Relaxed structures: Pnma SnS(100) on Pnnm InS(010)

1 cell of SnS(100) on 1 of InS(010), with [010] along [001]; the film is strained by +1.4% and −0.2% in the plane and −0.3% along its normal. The learned potential PET-MAD placed the film on the substrate, for up to three pairs of terminations. DFT then relaxed up to 6 Å on each side of the interface, with the rest of the substrate held and the rest of the film rigid, and the same atoms of each slab alone.

The interface (10 In, 18 S and 8 Sn atoms), relaxed in r2SCAN+rVV10:
36
Lattice="3.9544 0 0 0 4.4877 0 0 0 60.48" pbc="T T F"
S 1.962 1.84 6.512
In 3.935 0.785 7.496
In 0.001 3.924 9.923
S 1.977 2.329 10.259
S 0 0.085 12.355
In 1.977 1.684 12.716
In 1.977 2.804 15.266
S 0 4.403 15.627
S 1.977 2.159 17.705
In 0 0.56 18.066
In 0 3.928 20.616
S 1.977 2.328 20.977
S 0 0.085 23.055
In 1.977 1.684 23.416
In 1.977 2.804 25.966
S 0 4.403 26.327
S 1.977 2.165 28.404
In 0 0.565 28.762
In 0 3.975 31.323
S 1.977 2.365 31.685
S 3.954 0.2 33.737
Sn 1.976 1.884 34.215
S 0.004 0.733 37.142
Sn 1.981 2.304 37.614
Sn 0.006 3.85 39.907
S 1.98 1.076 40.259
S 0.003 3.319 42.496
Sn 1.98 1.604 42.846
Sn 3.953 0.457 45.472
S 1.978 3.233 45.83
S 0.002 0.99 48.058
Sn 1.979 2.702 48.416
Sn 3.953 3.813 51.08
S 1.975 1.052 51.427
S 3.954 3.285 53.628
Sn 1.975 1.55 53.987

The strained slab of Pnma SnS(100) alone (8 S and 8 Sn atoms), relaxed in r2SCAN+rVV10:
16
Lattice="3.9544 0 0 0 4.4877 0 0 0 33.6" pbc="T T F"
Sn 0.005 0.491 6.983
S 1.982 3.247 7.341
S 0.005 0.993 9.53
Sn 1.983 2.729 9.895
Sn 0.011 3.842 12.55
S 1.985 1.068 12.901
S 0.008 3.312 15.138
Sn 1.985 1.597 15.489
Sn 0.003 0.45 18.115
S 1.983 3.226 18.472
S 0.007 0.982 20.7
Sn 1.984 2.695 21.058
Sn 0.004 3.805 23.722
S 1.98 1.045 24.069
S 0.004 3.278 26.27
Sn 1.98 1.543 26.629
